Relaxed structures: ScY on amorphous ZrO2

The learned potential PET-MAD made the oxide and the electrode by melting and quenching. DFT then relaxed the atoms toward forces of 0.1 eV/Å.

A periodic stack of oxide and electrode (O84Sc21Y21Zr42), relaxed in r2SCAN:
168
Lattice="10.5 0 0 0 10.5 0 0 0 25.2355" pbc="T T T"
Zr 3.413 2.547 0.312
Zr 10.091 8.983 0.254
Zr 3.591 9.418 0.316
Zr 1.062 5.928 0.375
O 8.176 8.019 0.5
O 5.366 2.711 0.932
Zr 6.751 0.91 1
Zr 10.136 2.293 1.05
O 5.011 8 1.279
O 0.24 0.238 1.373
O 8.081 2.644 1.354
O 0.284 4.183 1.454
O 0.178 7.497 1.53
O 3.41 0.671 1.698
Zr 6.754 4.183 1.666
O 4.929 5.405 1.762
O 2.782 3.095 2.174
O 7.743 5.936 2.217
Zr 6.978 7.966 2.184
O 2.598 8.758 2.256
O 7.083 9.906 2.317
O 2.091 5.883 2.422
Zr 1.687 0.074 2.81
Zr 3.894 7.029 2.797
O 6.035 1.558 2.959
O 0.291 2.225 3.196
Zr 1.384 4.048 3.33
Zr 4.131 2.168 3.438
Zr 0.908 7.336 3.501
O 0.396 9.313 3.744
O 6.804 4.125 3.773
O 5.626 7.224 3.756
O 10.285 5.639 3.957
O 8.744 0.612 4.092
O 8.138 7.879 4.114
Zr 8.139 5.716 4.236
O 2.847 0.907 4.319
O 3.289 3.829 4.471
O 2.761 7.284 4.507
Zr 6.814 0.666 4.607
O 5.312 9.816 4.798
Zr 9.642 2.224 5.079
Zr 9.49 9.237 5.286
O 5.143 1.902 5.352
O 0.876 3.603 5.369
O 0.331 7.574 5.609
O 8.735 4.218 5.665
Zr 6.205 8.082 5.672
Zr 6.332 3.748 5.801
O 6.74 5.966 5.92
O 7.662 2.054 6.02
O 10.21 0.542 6.059
O 7.59 9.646 6.106
Zr 3.916 0.122 6.16
O 2.049 9.786 6.252
Zr 2.723 3.658 6.505
Y 10.46 5.443 6.534
Zr 2.297 7.821 6.521
O 4.323 8.444 6.632
O 4.686 4.085 6.936
O 2.221 5.681 6.936
O 2.811 1.696 7.176
Sc 1.028 0.614 7.475
Sc 8.372 2.928 7.882
Sc 7.155 6.135 7.974
Sc 7.807 9.363 8.139
Sc 4.805 8.532 8.676
Sc 5.159 4.005 8.877
Sc 2.617 5.91 9.002
Y 3.114 1.497 9.488
Y 9.762 6.983 9.836
Y 0.607 3.783 10.143
Y 1.895 8.931 10.134
Y 6.066 0.879 10.419
Y 9.84 0.73 10.489
Y 7.724 3.947 10.925
Y 5.348 6.493 11.083
Sc 7.526 8.844 11.38
Y 4.175 3.617 12.04
Sc 4.335 9.24 12.274
Sc 1.831 6.405 12.358
Sc 8.06 1.139 12.908
Y 8.503 6.305 13.085
Sc 10.3 9.081 13.059
Y 1.858 1.124 13.19
Sc 10.149 3.578 13.378
Y 4.916 1.234 14.266
Sc 7.089 3.634 14.265
Y 5.067 6.452 14.413
Sc 2.471 4.204 14.668
Y 7.098 9.123 14.745
Y 2.713 8.808 15.023
Sc 9.661 0.812 15.414
Y 10.482 6.687 15.681
Sc 4.893 4.166 16.64
Sc 0.06 3.517 16.79
Y 7.736 5.181 16.884
Sc 6.926 1.832 17.147
Y 2.831 1.476 17.249
Sc 2.41 5.663 17.434
O 4.914 2.339 17.53
O 0.176 7.558 17.74
Y 8.621 8.484 18.003
Y 5.048 8.35 18.284
O 4.054 4.848 18.488
Sc 10.375 0.777 18.59
O 1.809 10.37 18.743
O 4.885 10.458 18.832
Zr 10.072 5.69 18.951
O 7.036 1.886 19.239
Zr 1.24 8.414 19.335
O 6.968 8.906 19.305
O 3.014 2.085 19.422
O 1.631 6.305 19.445
Zr 4.951 3.179 19.547
O 9.892 9.563 19.554
Zr 8.461 3.296 19.934
O 3.288 8.518 19.895
Zr 1.276 3.243 20.003
O 10.176 1.991 20.103
Zr 3.511 6.187 20.129
Zr 3.402 0.137 20.183
Zr 6.541 0.16 20.196
O 9.179 7.202 20.289
O 5.415 6.939 20.355
Zr 7.361 6.225 20.573
O 3.276 4.225 20.838
O 6.378 4.209 20.798
O 10.262 4.557 20.844
O 5.102 1.591 21.02
O 0.894 8.424 21.417
Zr 9.322 8.875 21.551
O 5.209 9.748 21.595
O 7.953 10.496 21.64
O 2.762 0.629 22.019
O 8.368 2.965 22.085
O 3.214 6.761 22.118
O 7.367 7.817 22.106
Zr 5.114 7.848 22.375
O 1.322 3.098 22.485
O 7.978 5.357 22.507
O 10.255 0.235 22.693
Zr 2.933 4.51 22.846
Zr 6.428 3.862 22.949
Zr 9.965 4.334 22.937
O 4.932 5.298 23.044
Zr 4.736 0.774 23.081
Zr 8.536 1.228 23.245
Zr 1.701 7.849 23.296
Zr 1.385 1.134 23.407
O 4.182 2.844 23.399
O 1.233 5.648 23.361
O 9.606 8.211 23.499
O 3.765 8.92 23.509
O 6.546 1.853 23.571
Zr 8.01 6.881 24.009
O 9.687 2.681 24.196
O 5.942 7.377 24.153
O 3.238 0.771 24.455
O 9.563 5.587 24.546
O 1.417 9.537 24.515
O 6.683 4.89 24.882
O 3.059 4.601 24.989
O 5.457 10.403 25.014
O 8.483 0.363 25.11
Zr 4.694 6.03 25.109
O 1.4 2.199 25.174
O 2.872 7.169 25.164

A periodic stack of oxide and electrode (O84Sc21Y21Zr42), relaxed in r2SCAN:
168
Lattice="10.5 0 0 0 10.5 0 0 0 25.3787" pbc="T T T"
Zr 6.807 1.558 0.109
Zr 6.906 6 0.062
O 5.586 10.341 0.077
Zr 1.999 3.692 0.484
O 3.013 1.795 0.617
Zr 9.418 3.699 0.847
Zr 9.421 9.32 0.967
O 3.16 6.791 1.118
O 0.369 7.585 1.22
O 0.501 5.034 1.343
O 0.467 2.493 1.497
O 5.837 5.408 1.7
Zr 2.19 8.686 1.694
O 8.406 5.422 1.795
O 0.734 10.056 1.763
O 5.744 1.811 1.954
O 7.892 2.939 2.001
O 3.365 3.983 2.063
O 8.981 0.443 2.203
O 3.387 10.346 2.51
Zr 3.84 1.97 2.558
O 8.697 8.124 2.59
Zr 10.048 6.367 2.694
Zr 4.036 5.93 2.807
Zr 0.34 1.136 3.007
Zr 7.045 4.569 3.207
Zr 7.512 1.193 3.348
O 6.323 9.961 3.278
O 2.996 7.944 3.439
O 5.464 7.523 3.766
O 2.038 2.272 3.862
Zr 4.466 9.444 3.966
O 9.456 2.093 4.087
O 5.24 4.801 4.135
O 2.597 5.553 4.239
O 0.342 7.391 4.238
Zr 7.487 8.495 4.197
O 10.236 4.816 4.265
O 4.505 1.296 4.533
O 7.71 6.106 4.474
O 7.045 2.868 4.575
O 0.867 0.056 4.768
O 8.241 10.359 4.827
Zr 1.47 3.998 4.967
Zr 2.118 7.388 5.345
O 3.248 9.451 5.636
Zr 5.761 6.366 5.684
Zr 2.494 1.032 5.773
Zr 8.882 2.654 5.934
Zr 9.673 6.299 5.894
O 8.731 8.115 5.902
Zr 5.306 2.63 6.024
O 6.154 8.504 6.037
Zr 9.998 9.771 6.029
O 0.536 2.765 6.416
O 3.257 3.077 6.376
O 3.863 6.904 6.372
O 1.318 5.461 6.52
O 5.51 4.605 6.745
O 0.729 8.103 6.672
O 8.968 4.482 6.775
O 9.249 0.987 7.054
O 7.104 2.445 7.09
Y 4.439 9.101 7.519
Sc 7.565 8.075 7.62
Y 3.461 5.136 7.703
Sc 0.226 4.422 8.017
Sc 0.455 1.275 8.264
Y 7.158 4.58 8.259
Sc 7.677 0.964 8.365
Sc 3.363 1.938 8.578
Sc 0.723 8.47 8.687
Sc 5.616 7.146 9.997
Sc 9.597 6.208 10.33
Sc 2.952 9.753 10.511
Sc 1.566 3.722 10.605
Sc 2.532 6.572 10.656
Y 8.465 9.092 10.755
Y 5.591 0.783 10.903
Y 8.434 3.07 11.12
Sc 4.754 4.229 11.069
Y 0.349 0.959 11.677
Sc 7.255 5.802 12.386
Sc 0.927 8.398 12.416
Sc 5.612 8.538 12.623
Sc 0.279 5.444 13.048
Sc 7.746 0.368 13.443
Y 3.584 6.35 13.713
Y 3.424 10.462 13.723
Y 5.752 2.866 13.971
Y 2.298 3.118 14.021
Y 8.811 7.982 14.322
Y 8.977 3.192 14.551
Y 0.339 0.246 14.86
Sc 6.445 5.694 15.483
Y 5.448 8.933 15.99
Y 1.623 7.994 16.212
Y 0.334 4.98 16.515
Sc 8.465 0.19 16.712
Sc 3.537 4.667 16.703
Y 5.165 1.739 17.054
Sc 7.737 3.785 17.708
Y 8.536 7.206 17.802
O 4.804 10.044 17.949
Y 1.222 1.916 18.014
O 8.627 9.661 18.439
O 1.754 8.349 18.461
O 0.967 4.37 18.581
O 5.937 3.116 18.791
O 3.633 5.069 18.769
Y 5.545 6.246 18.964
Zr 6.611 9.802 19.047
Zr 2.085 6.388 19.141
Zr 0.113 9.527 19.161
Zr 3.122 9.808 19.191
O 8.72 3.266 19.447
O 6.994 7.843 19.612
O 2.865 1.487 19.722
O 9.766 7.011 19.672
Zr 4.044 3.311 19.786
O 0.025 1.144 19.878
Zr 9.975 4.864 19.94
O 3.808 7.601 19.905
O 7.109 0.823 20.304
Zr 7.049 3.673 20.584
O 4.888 9.897 20.627
O 1.666 9.796 20.786
O 5.426 4.983 20.862
O 1.287 5.77 20.923
O 9.37 9.334 21.053
Zr 8.341 7.343 21.235
Zr 8.994 0.894 21.281
O 5.33 2.621 21.421
Zr 1.652 1.613 21.455
O 2.866 3.444 21.593
O 8.463 5.191 21.588
O 0.232 3.311 21.701
Zr 4.511 8.069 21.789
Zr 5.776 0.711 22.001
O 8.021 2.542 22.072
O 6.639 7.815 22.343
Zr 0.646 9.128 22.536
O 0.109 0.635 22.571
O 9.912 7.409 22.614
Zr 1.589 4.779 22.712
O 4.079 6.185 22.798
O 2.668 8.324 22.779
O 7.435 10.481 22.803
O 2.903 0.947 22.888
Zr 4.73 4.158 22.904
Zr 9.238 3.823 23.152
O 4.93 9.643 23.177
O 5.39 1.9 23.968
O 6.231 4.702 24.074
O 3.181 4.114 24.236
O 1.598 6.259 24.221
Zr 6.742 9.075 24.235
O 0.495 3.606 24.398
Zr 3.404 7.228 24.487
O 0.052 8.994 24.51
Zr 3.788 0.47 24.604
Zr 10.184 6.82 24.552
O 8.832 5.243 24.689
O 8.396 2.661 24.771
O 5.515 7.403 24.916
O 8.169 7.737 25.18
O 2.992 9.155 25.294
O 8.017 10.384 25.318

A periodic stack of oxide and electrode (O84Sc21Y21Zr42), relaxed in r2SCAN:
168
Lattice="10.5 0 0 0 10.5 0 0 0 25.1348" pbc="T T T"
O 2.971 2.066 0.106
O 9.363 3.265 0.116
O 5.788 5.196 0.145
Zr 7.585 9.349 0.067
Zr 7.506 2.049 0.237
Zr 4.011 4.081 0.213
O 1.8 8.187 0.224
O 5.433 2.422 0.536
O 0.857 0.711 0.722
O 9.847 8.802 0.819
O 8.655 0.485 0.912
O 6.194 0.171 1.14
O 3.013 5.88 1.074
O 8.227 5.578 1.319
O 3.473 10.163 1.291
O 0.276 5.78 1.499
Zr 6.31 6.589 1.48
O 1.125 3.284 1.601
O 4.936 8.074 1.645
Zr 2.953 8.066 1.841
O 7.549 8.273 1.924
Zr 2.376 1.605 2.106
Zr 9.466 3.91 2.08
O 7.462 3.09 2.159
Zr 9.43 7.273 2.217
O 3.724 3.541 2.291
Zr 9.969 10.423 2.446
Zr 2.011 4.889 2.745
O 9.814 1.973 2.922
Zr 5.288 9.883 2.869
O 1.404 0.078 3.142
Zr 5.658 2.606 3.119
O 4.108 1.094 3.24
O 5.878 5.927 3.247
O 1.989 6.936 3.23
O 10.111 8.618 3.507
O 6.527 0.841 3.805
O 0.118 4.362 3.844
O 8.543 6.333 3.833
O 3.554 8.971 3.783
O 1.979 2.325 4.248
O 6.169 8.896 4.428
O 9.185 0.205 4.602
O 2.791 4.965 4.636
Zr 10.432 2.14 4.819
Zr 6.605 6.93 4.815
Zr 2.627 0.095 4.878
O 5.417 3.374 4.9
Zr 2.766 7.038 5.19
Zr 9.465 5.373 5.352
Zr 7.417 10.21 5.425
O 8.876 3.352 5.518
O 0.559 6.731 5.706
Zr 3.279 3.357 5.821
O 4.729 6.73 5.803
O 0.818 0.537 5.876
O 8.215 8.175 5.86
Zr 10.278 8.935 5.94
O 3.777 1.267 6.016
O 2.131 8.887 6.001
O 7.4 5.522 6.073
Zr 6.944 3.439 6.487
O 6.79 1.281 6.571
O 1.663 3.049 7.057
O 9.219 10.165 7.383
O 4.633 3.517 7.547
Sc 4.856 1.148 7.706
Sc 4.552 5.947 7.71
Y 0.79 6.209 7.95
Y 7.821 6.795 7.941
Y 0.685 1.168 8.051
Y 2.617 8.792 8.244
Sc 7.825 0.876 8.396
Sc 2.743 3.65 8.839
Sc 9.676 9.038 9.13
Y 9.12 3.712 9.207
Sc 5.943 3.548 9.372
Sc 5.687 9.002 9.61
Y 3.054 0.772 10.639
Sc 6.012 6.237 10.826
Y 2.822 6.395 10.876
Y 9.663 6.14 11.124
Sc 9.527 1.086 11.239
Y 6.277 0.987 11.492
Y 1.131 3.4 11.707
Y 0.99 8.971 11.653
Sc 4.196 3.666 11.9
Y 7.925 8.627 12.375
Y 7.332 3.86 12.489
Sc 4.422 8.959 12.746
Y 1.47 0.292 14.124
Y 4.684 6.009 14.123
Y 1.012 6.583 14.073
Sc 9.715 3.71 14.154
Y 8.34 0.766 14.316
Y 4.622 1.582 14.423
Sc 2.085 3.5 14.707
Y 7.979 6.346 15.121
Y 6.299 9.306 16.198
Y 6.89 3.221 16.379
Sc 9.72 8.753 16.458
Sc 10.346 1.827 16.744
Sc 3.758 4.421 16.821
Sc 2.642 7.928 16.808
Sc 0.163 5.226 17.032
Sc 2.95 0.884 17.288
Sc 5.956 6.397 17.835
O 1.674 6.4 18.073
O 1.258 1.522 18.197
O 2.481 9.452 18.295
O 6.905 2.528 18.532
O 10.16 8.173 18.533
O 3.193 3.896 18.726
O 6.554 9.579 18.686
O 4.323 0.973 18.824
Sc 7.81 0.768 18.905
Zr 4.482 9.337 19.011
Zr 0.481 10.15 19.001
O 9.935 4.937 19.056
Zr 4.939 2.885 19.259
Zr 8.001 4.168 19.357
Zr 3.347 5.9 19.369
Zr 8.201 8.275 19.411
O 7.35 6.254 19.498
Zr 0.505 2.94 19.586
O 4.988 7.385 19.597
Zr 0.503 6.516 19.825
O 9.108 10.16 20.252
O 2.161 7.569 20.54
O 1.149 0.917 20.569
O 9.204 2.543 20.665
O 1.488 4.781 20.685
O 6.376 3.826 20.76
O 9.521 7.32 20.892
O 6.717 0.885 21.107
O 3.915 2.615 21.114
O 3.943 9.769 21.094
O 4.194 5.346 21.162
Zr 5.968 6.359 21.201
O 7.162 8.362 21.407
Zr 2.768 1.009 21.733
Zr 8.784 0.923 21.964
Zr 5.774 9.667 22.238
Zr 2.778 4.325 22.308
Zr 2.797 8.138 22.314
Zr 5.912 2.55 22.355
O 4.801 7.736 22.356
O 7.513 5.878 22.477
O 1.828 2.5 22.749
Zr 8.933 7.476 22.789
O 4.616 0.96 22.98
O 2.585 6.287 23.131
O 0.551 7.931 23.191
O 2.227 10.004 23.188
O 4.472 3.772 23.395
O 10.257 1.109 23.468
O 8.92 9.425 23.469
O 7.244 0.87 23.613
O 7.298 3.361 23.646
O 9.794 5.839 23.896
O 5.658 9.386 24.216
Zr 0.406 9.723 24.32
O 1.9 4.336 24.377
Zr 7.892 5.13 24.377
Zr 0.868 2.475 24.624
O 7.593 7.365 24.575
Zr 1.173 6.314 24.656
Zr 4.577 0.577 25.011

A periodic stack of oxide and electrode (O84Sc21Y21Zr42), relaxed in r2SCAN:
168
Lattice="10.5 0 0 0 10.5 0 0 0 25.1638" pbc="T T T"
O 5.974 3.753 0.062
Zr 7.631 5.142 0.125
Zr 7.041 8.639 0.111
O 7.997 10.425 0.159
O 8.598 2.972 0.259
Zr 6.849 1.789 0.369
Zr 4.237 5.554 0.387
O 2.21 5.909 0.467
O 4.068 7.654 0.859
O 10.419 1.181 0.967
O 0.597 3.661 1.293
O 8.122 7.233 1.269
O 10.424 8.973 1.307
O 2.62 10.098 1.377
O 3.519 4.054 1.672
O 0.12 6.387 1.744
O 5.287 1.419 1.776
O 6.037 9.075 1.911
O 5.591 5.947 1.999
O 8.08 4.551 2.117
O 7.716 1.61 2.303
Zr 9.381 2.837 2.272
Zr 0.988 0.08 2.408
Zr 1.659 5.166 2.367
Zr 9.411 7.791 2.763
Zr 4.018 2.488 2.921
Zr 4.676 7.632 2.863
Zr 6.569 0.109 3.207
O 2.898 6.761 3.269
O 2.302 1.475 3.378
O 8.34 9.46 3.395
Zr 6.754 5.114 3.502
O 10.216 1.41 3.604
O 10.441 4.046 3.71
O 0.432 9.288 3.934
O 5.318 3.717 4.036
O 2.556 4.041 4.106
O 0.033 6.666 4.196
O 5.098 1.166 4.437
O 7.947 6.574 4.387
O 5.468 8.981 4.448
O 5.356 6.367 4.541
Zr 1.105 2.616 4.784
O 7.843 3.939 4.898
O 7.582 0.942 4.985
Zr 9.337 10.333 5.096
Zr 9.495 5.247 5.228
Zr 1.289 7.834 5.321
Zr 3.92 5.022 5.392
Zr 6.497 2.527 5.647
Zr 6.545 7.615 5.826
O 2.888 9.127 5.914
Zr 4.587 10.364 6.035
O 0.175 1.253 6.112
O 2.48 6.305 6.117
O 8.151 8.899 6.091
O 0.357 3.974 6.253
O 5.135 3.912 6.662
O 5.582 1.31 7.173
O 5.408 8.81 7.174
Y 1.516 10.389 7.256
Sc 3.595 7.637 7.421
Sc 1.217 5.401 7.535
Y 9.472 8.121 7.641
O 7.296 6.736 7.693
Y 9.881 2.601 7.768
Y 3.733 2.532 8.024
Sc 5.654 5.225 8.124
Y 6.919 1.228 8.963
Sc 6.293 8.107 9.001
Y 8.578 5.385 9.188
Sc 1.476 8.187 9.832
Sc 3.569 10.342 9.847
Sc 0.669 0.788 10.481
Y 1.754 3.964 10.622
Y 4.069 6.676 10.778
Y 8.836 9.271 11.152
Y 5.293 3.247 11.286
Y 8.897 2.92 11.683
Sc 10.445 6.329 11.762
Y 5.567 9.759 11.912
Y 7.287 6.184 12.042
Sc 2.74 1.385 12.662
Sc 1.944 8.83 12.86
Sc 2.505 5.788 13.598
Sc 10.3 0.478 13.81
Y 6.966 1.388 14.035
Sc 0.519 3.634 13.989
Sc 5.089 6.885 14.277
Sc 4.258 3.354 14.482
Y 7.779 8.566 14.586
Sc 7.718 4.493 14.698
Sc 10.353 6.802 14.667
Sc 4.344 9.96 14.682
Sc 2.468 8.046 16.335
Y 2.194 1.271 16.369
Sc 10.103 9.465 16.731
Y 9.284 2.376 16.867
Y 5.413 4.96 16.896
Y 1.716 4.871 17.129
Sc 5.823 8.61 17.122
Y 5.576 1.495 17.292
Y 8.755 6.056 17.518
O 0.807 2.638 18.005
O 2.308 7.012 18.078
O 7.568 1.848 18.31
O 3.204 1.071 18.508
O 6.008 10.167 18.567
O 5.243 3.314 18.657
O 7.002 5.614 18.843
O 4.812 7.812 18.758
O 0.032 5.727 18.915
O 10.065 9.425 18.873
Zr 8.148 10.442 19.058
Zr 0.874 0.579 19.199
Zr 7.271 3.63 19.315
O 2.456 4.4 19.304
Zr 0.721 7.738 19.276
Zr 3.671 6.228 19.418
Zr 4.13 9.84 19.528
Zr 3.576 2.716 19.726
Zr 0.191 3.763 19.725
Zr 6.541 7.369 19.991
O 9.579 1.297 20.104
O 8.061 8.612 20.093
O 2.112 9.391 20.101
O 1.683 2.03 20.679
O 8.799 3.839 20.724
O 4.319 0.939 20.883
O 5.102 5.992 20.941
O 2.351 6.758 20.905
O 7.265 0.172 21.227
O 6.523 2.889 21.18
O 5.072 8.835 21.164
O 0.064 8.308 21.395
O 0.586 4.712 21.533
O 3.684 3.511 21.642
O 8.078 6.675 21.719
Zr 8.381 1.835 21.837
Zr 8.63 8.815 22.05
Zr 1.96 8.414 22.211
Zr 2.356 5.13 22.432
Zr 9.166 5.114 22.366
Zr 5.504 0.055 22.516
Zr 2.59 1.702 22.593
Zr 5.486 7.063 22.681
O 9.315 0.126 22.817
Zr 5.571 3.455 22.9
O 3.101 10.151 22.853
O 9.58 3.012 22.996
O 6.784 8.759 23.11
O 7.324 4.595 23.226
O 1.207 6.572 23.243
O 3.66 7.696 23.308
O 6.883 1.655 23.424
O 4.423 1.816 23.458
O 4.34 5.154 23.507
O 1.907 3.513 23.627
O 1.042 1.106 23.857
O 9.214 8.278 24.121
O 1.312 8.877 24.248
O 9.524 5.468 24.428
Zr 0.241 2.833 24.62
O 6.269 6.646 24.63
O 5.257 9.968 24.578
Zr 10.078 10.173 24.649
Zr 3.408 9.245 24.924
Zr 0.319 7.066 25.015

A periodic stack of oxide and electrode (O84Sc21Y21Zr42), relaxed in r2SCAN:
168
Lattice="10.5 0 0 0 10.5 0 0 0 25.0152" pbc="T T T"
Zr 5.235 4.783 0.033
Zr 2.124 7.626 0.111
Zr 9.773 0.055 0.247
Zr 2.141 2.141 0.151
O 3.546 3.624 0.629
Zr 9.83 5.039 0.646
O 3.481 0.713 0.937
Zr 7.557 2.418 0.936
O 3.778 6.152 0.857
O 0.791 3.54 1.065
O 0.976 6.177 1.085
O 5.918 9.173 1.065
O 6.387 6.527 1.332
O 8.536 8.843 1.42
O 0.847 0.866 1.464
O 3.221 8.645 1.475
O 6.086 3.87 1.846
O 8.826 0.928 1.943
O 6.272 1.233 2.037
O 8.857 3.66 2.018
Zr 2.425 4.65 2.041
O 8.956 6.138 2.216
Zr 4.793 7.519 2.235
Zr 2.48 10.441 2.532
Zr 7.184 9.977 2.716
O 0.974 8.813 2.822
Zr 10.472 2.234 2.856
Zr 9.701 7.905 2.86
Zr 7.242 5.331 2.992
O 2.937 6.385 3.28
O 3.9 1.159 3.515
Zr 5.536 2.523 3.475
O 3.807 3.893 3.562
O 1.044 3.934 3.738
O 5.86 8.726 3.654
O 5.446 6.186 3.755
O 1.277 0.979 4.014
O 8.654 9.041 4.093
O 3.276 9.378 4.132
O 6.545 0.778 4.413
O 6.919 3.812 4.362
Zr 1.984 7.828 4.418
O 0.081 6.758 4.477
Zr 2.642 2.464 4.7
O 9.439 1.472 4.817
O 7.755 6.464 4.812
Zr 3.864 5.453 5.056
Zr 4.628 0.041 5.304
O 4.754 2.236 5.434
Zr 6.02 7.476 5.54
Zr 0.692 4.945 5.57
O 3.838 7.458 5.667
Zr 0.547 0.546 5.988
Zr 7.872 0.886 5.996
O 1.058 8.865 5.973
O 0.903 2.736 6.054
Y 9.332 7.81 6.101
O 6.395 9.438 6.149
O 2.719 0.764 6.233
O 3.01 3.995 6.23
Zr 7.686 4.724 6.24
O 5.574 5.381 6.399
O 9.544 5.429 6.731
O 9.325 10.018 6.736
O 7.505 2.716 6.894
Y 5.037 3.17 7.357
Y 2.391 7.751 7.443
Sc 1.781 3.214 7.808
Y 6.295 9.628 8.306
Y 3.08 0.396 8.544
Sc 6.061 5.973 8.504
Sc 9.53 10.168 8.765
Sc 7.712 2.372 8.972
Y 9.977 5.457 8.959
Sc 2.868 5.499 9.756
Sc 4.323 8 10.022
Y 0.512 2.132 10.488
Sc 3.855 2.75 10.573
Y 0.903 8.282 10.802
Y 7.819 7.529 10.956
Y 5.586 10.471 11.489
Sc 8.452 3.889 11.906
Y 5.377 5.217 11.877
Y 9.065 0.056 11.964
Sc 2.428 0.35 12.234
Y 1.387 4.862 12.286
Sc 3.335 7.745 12.698
Sc 3.381 2.883 13.927
Y 9.581 6.435 13.9
Sc 6.195 7.965 13.93
Y 6.557 2.018 13.954
Y 10.428 2.114 14.166
Sc 1.067 9.136 14.366
Sc 4.147 10.06 14.674
Sc 6.688 5.151 14.807
Sc 3.652 5.965 14.921
Y 8.553 9.71 15.022
Y 1.288 4.5 16.208
Sc 2.167 1.079 16.348
Sc 4.839 3.61 16.709
Sc 8.428 3.452 16.773
Y 6.31 0.471 17.078
Y 8.34 7.017 17.077
Sc 4.97 7.737 17.106
Sc 1.3 7.71 17.258
O 2.242 0.943 18.291
Y 9.538 10.307 18.348
O 1.748 3.952 18.444
O 3.313 7.726 18.379
O 6.509 6.954 18.457
O 4.729 4.456 18.593
O 10.036 7.059 18.591
O 8.668 4.145 18.742
O 1 9.131 18.785
O 5.075 10.053 18.764
Zr 3.066 5.652 18.864
O 7.655 1 18.995
Zr 0.036 5.163 19.055
Zr 3.087 9.752 19.127
Zr 6.616 4.692 19.152
O 10.336 1.577 19.326
Zr 1.747 2.328 19.74
O 8.927 8.839 20.113
Zr 5.874 0.963 20.18
O 1.643 6.307 20.227
O 3.739 1.478 20.273
Zr 8.83 2.583 20.263
Zr 6.849 7.756 20.329
O 6.617 3.01 20.504
Zr 0.429 8.087 20.463
O 7.556 5.848 20.682
O 0.223 3.778 20.802
O 2.846 4.014 20.931
O 4.966 7.309 20.901
O 2.397 9.137 21.025
O 6.647 9.734 20.966
O 1.505 1.464 21.623
O 10.245 6.465 21.697
O 8.434 1.253 21.949
Zr 8.442 9.714 22.046
O 5.452 1.353 22.137
O 8.474 3.744 22.134
Zr 1.447 5.09 22.127
O 10.492 9.396 22.052
Zr 3.639 2.522 22.156
O 7.713 7.726 22.408
Zr 8.62 5.792 22.581
Zr 10.31 2.589 22.763
Zr 4.408 7.536 22.765
Zr 1.761 10.141 22.79
Zr 6.848 2.68 22.889
O 4.998 3.74 23.178
O 2.589 6.5 23.243
O 1.979 3.377 23.353
O 5.697 8.99 23.528
O 3.288 1.044 23.556
O 10.297 4.706 23.616
O 5.694 6.427 23.824
O 3.213 8.97 23.762
O 0.649 0.969 23.947
O 8.348 9.656 24.075
O 6.288 1.441 24.514
O 8.967 1.973 24.523
O 7.196 4.005 24.537
O 8.63 6.47 24.547
Zr 4.884 0.017 24.613
Zr 7.19 7.958 24.712
O 0.741 9.002 24.75
